Relaxed structures: Fm-3m LiF(100) on P212121 As2O5(100)

10 cells of LiF(100) on 1 of As2O5(100), with [021] along [010]; the film is strained by −2.4% and −4.4% in the plane and +2.7% along its normal. The learned potential PET-MAD placed the film on the substrate, for up to three pairs of terminations. DFT then relaxed up to 6 Å on each side of the interface, with the rest of the substrate held and the rest of the film rigid, and the same atoms of each slab alone.

The interface (As32F90Li90O80), relaxed in r2SCAN+rVV10:
292
Lattice="8.477 0 0 0 8.6553 0 0 0 51.84" pbc="T T F"
O 8.243 7.532 6.574
As 7.152 3.604 6.899
O 8.374 4.795 7.406
O 7.863 2.22 7.846
As 8.109 6.497 7.783
O 5.812 4.053 7.986
O 6.463 6.48 8.398
O 4.455 1.481 8.801
O 2.019 0.059 8.966
O 1.855 1.462 9.11
O 0.737 6.538 9.105
As 0.133 1.795 9.309
As 5.693 5.181 9.353
O 8.089 0.258 9.768
O 4.339 4.175 9.973
As 4.524 2.396 10.114
O 4.891 6.612 10.11
As 1.076 7.853 10.317
O 6.987 4.863 10.404
O 0.18 3.012 10.478
O 6.204 2.307 10.63
O 2.277 6.564 10.951
O 8.23 7.183 11.335
O 3.416 2.224 11.417
As 3.874 6.798 11.461
O 1.51 0.391 11.614
As 7.193 3.47 11.562
O 4.178 8.437 11.77
O 8.459 4.493 12.401
As 2.953 0.875 12.591
O 5.804 3.92 12.577
O 7.585 2.065 12.656
As 8.188 6.153 12.656
O 4.058 5.778 12.78
O 6.565 6.478 13.023
O 1.912 2.151 13.42
O 4.421 1.448 13.57
As 0.28 1.872 13.84
As 5.529 5.18 13.811
O 0.924 6.438 13.754
O 2.683 8.287 13.93
O 0.039 0.206 14.138
O 4.277 4.122 14.622
O 6.922 4.696 14.831
As 4.519 2.456 14.921
As 1.291 7.803 14.949
O 5.162 6.545 15.007
O 0.182 2.88 15.191
O 6.151 2.177 15.34
O 2.326 6.505 15.737
O 8.294 7.207 15.887
O 3.315 2.217 16.071
As 7.186 3.476 16.129
O 1.555 0.368 16.247
As 3.958 6.784 16.157
O 4.2 8.449 16.456
O 8.438 4.534 16.939
O 5.794 3.959 17.148
As 8.197 6.199 17.238
As 2.948 0.852 17.267
O 7.553 2.111 17.324
O 4.056 5.776 17.508
O 6.565 6.478 17.658
O 1.912 2.151 18.055
O 4.421 1.448 18.205
As 5.529 5.18 18.446
O 0.924 6.438 18.389
As 0.28 1.872 18.475
O 2.683 8.287 18.565
O 0.039 0.206 18.773
O 4.277 4.122 19.257
O 6.922 4.696 19.466
As 4.519 2.456 19.556
O 5.162 6.545 19.642
As 1.291 7.803 19.584
O 0.182 2.88 19.826
O 6.151 2.177 19.976
O 2.32 6.514 20.41
O 3.244 2.267 20.641
O 8.284 7.241 20.559
As 7.209 3.453 20.76
As 3.962 6.812 20.792
O 1.528 0.381 20.876
O 4.16 8.479 21.012
O 8.457 4.582 21.521
O 5.847 3.937 21.805
As 2.901 0.951 21.863
O 7.602 2.061 21.89
As 8.154 6.21 21.866
O 4.063 5.769 22.137
O 6.561 6.457 22.375
O 4.4 1.491 22.707
O 1.799 2.112 22.79
As 5.488 5.126 23.091
O 2.779 8.26 23.09
O 0.708 6.427 23.203
As 0.096 1.948 23.282
O 0.049 0.161 23.464
O 4.437 3.946 23.944
O 8.223 3.952 24.098
As 1.46 7.824 24.063
As 4.812 2.256 24.163
O 7.025 4.33 24.406
O 5.165 6.371 24.387
O 6.327 1.819 24.576
O 2.311 6.441 24.885
O 3.586 1.927 25.317
O 1.498 0.148 25.517
As 3.902 6.395 25.585
O 4.113 8.037 26.152
As 2.942 0.714 26.477
O 4.02 5.217 26.671
Li 4.195 5.075 28.646
F 4.204 0.739 28.905
F 6.742 1.605 28.947
F 0.816 2.459 28.927
F 3.351 3.317 28.949
F 8.443 5.064 28.939
F 7.606 7.665 28.938
F 1.686 8.52 28.869
Li 8.433 0.739 28.994
Li 5.064 2.502 29.021
Li 7.593 3.34 28.984
Li 1.671 4.212 28.987
F 5.901 4.204 28.952
F 2.494 5.95 28.997
Li 6.737 5.926 29.001
Li 0.804 6.785 29.016
F 5.06 6.816 28.975
Li 5.913 8.525 28.996
Li 2.498 1.638 29.124
Li 3.376 7.618 29.113
F 8.45 0.739 30.993
F 2.507 1.6 31.016
Li 6.747 1.61 30.996
Li 0.802 2.48 31.018
F 5.046 2.467 31.005
F 7.589 3.336 31.002
Li 3.369 3.374 30.99
F 1.655 4.194 31.007
Li 5.88 4.218 30.968
Li 8.441 5.066 30.997
Li 2.521 5.914 30.991
F 6.754 5.936 31.009
F 0.815 6.806 31.009
Li 5.051 6.773 30.991
F 3.354 7.679 31.023
Li 7.589 7.663 31.001
F 5.897 8.533 31.005
Li 4.216 0.745 31.055
F 4.203 5.072 31.061
Li 1.653 8.522 31.061
F 4.202 0.743 33.05
F 6.745 1.606 33.042
F 0.808 2.471 33.044
Li 7.588 3.342 33.046
Li 4.204 5.07 33.042
F 8.441 5.068 33.045
Li 6.743 5.931 33.047
F 7.596 7.668 33.044
F 1.658 8.534 33.05
Li 8.436 0.743 33.059
Li 2.508 1.615 33.063
Li 5.052 2.483 33.052
F 3.352 3.334 33.053
Li 1.661 4.206 33.051
F 5.9 4.202 33.054
F 2.502 5.937 33.054
Li 0.809 6.794 33.054
F 5.053 6.806 33.054
Li 3.358 7.658 33.063
Li 5.9 8.528 33.053
Li 4.202 0.742 35.088
F 8.441 0.742 35.088
F 2.507 1.607 35.088
Li 6.745 1.607 35.088
Li 0.811 2.473 35.088
F 5.05 2.473 35.088
Li 3.354 3.339 35.088
F 7.593 3.339 35.088
F 1.659 4.204 35.088
Li 5.898 4.204 35.088
F 4.202 5.07 35.088
Li 8.441 5.07 35.088
Li 2.507 5.935 35.088
F 6.745 5.935 35.088
F 0.811 6.801 35.088
Li 5.05 6.801 35.088
F 3.354 7.666 35.088
Li 7.593 7.666 35.088
Li 1.659 8.532 35.088
F 5.898 8.532 35.088
F 4.202 0.742 37.124
Li 8.441 0.742 37.124
Li 2.507 1.607 37.124
F 6.745 1.607 37.124
F 0.811 2.473 37.124
Li 5.05 2.473 37.124
F 3.354 3.339 37.124
Li 7.593 3.339 37.124
Li 1.659 4.204 37.124
F 5.898 4.204 37.124
Li 4.202 5.07 37.124
F 8.441 5.07 37.124
F 2.507 5.935 37.124
Li 6.745 5.935 37.124
Li 0.811 6.801 37.124
F 5.05 6.801 37.124
Li 3.354 7.666 37.124
F 7.593 7.666 37.124
F 1.659 8.532 37.124
Li 5.898 8.532 37.124
Li 4.202 0.742 39.161
F 8.441 0.742 39.161
F 2.507 1.607 39.161
Li 6.745 1.607 39.161
Li 0.811 2.473 39.161
F 5.05 2.473 39.161
Li 3.354 3.339 39.161
F 7.593 3.339 39.161
F 1.659 4.204 39.161
Li 5.898 4.204 39.161
F 4.202 5.07 39.161
Li 8.441 5.07 39.161
Li 2.507 5.935 39.161
F 6.745 5.935 39.161
F 0.811 6.801 39.161
Li 5.05 6.801 39.161
F 3.354 7.666 39.161
Li 7.593 7.666 39.161
Li 1.659 8.532 39.161
F 5.898 8.532 39.161
F 4.202 0.742 41.197
Li 8.441 0.742 41.197
Li 2.507 1.607 41.197
F 6.745 1.607 41.197
F 0.811 2.473 41.197
Li 5.05 2.473 41.197
F 3.354 3.339 41.197
Li 7.593 3.339 41.197
Li 1.659 4.204 41.197
F 5.898 4.204 41.197
Li 4.202 5.07 41.197
F 8.441 5.07 41.197
F 2.507 5.935 41.197
Li 6.745 5.935 41.197
Li 0.811 6.801 41.197
F 5.05 6.801 41.197
Li 3.354 7.666 41.197
F 7.593 7.666 41.197
F 1.659 8.532 41.197
Li 5.898 8.532 41.197
Li 4.205 0.742 43.246
F 8.443 0.742 43.242
F 2.509 1.608 43.242
Li 6.748 1.608 43.246
Li 0.814 2.474 43.246
F 5.053 2.473 43.242
Li 3.357 3.339 43.246
F 7.596 3.339 43.242
F 1.662 4.204 43.242
Li 5.9 4.205 43.246
F 4.205 5.07 43.242
Li 8.443 5.07 43.246
Li 2.509 5.936 43.246
F 6.748 5.935 43.242
F 0.814 6.801 43.242
Li 5.052 6.801 43.246
F 3.357 7.666 43.242
Li 7.596 7.667 43.246
Li 1.662 8.532 43.246
F 5.9 8.532 43.242
Li 8.443 0.74 45.231
Li 2.509 1.605 45.231
Li 5.053 2.471 45.231
Li 7.596 3.336 45.231
Li 1.662 4.202 45.231
Li 4.205 5.067 45.231
Li 6.748 5.933 45.231
Li 0.814 6.798 45.231
Li 3.357 7.664 45.231
Li 5.9 8.53 45.231
F 4.206 0.742 45.313
F 6.749 1.607 45.313
F 0.815 2.473 45.313
F 3.358 3.339 45.313
F 5.901 4.204 45.313
F 8.444 5.07 45.313
F 2.511 5.935 45.313
F 5.054 6.801 45.313
F 7.597 7.666 45.313
F 1.663 8.532 45.313
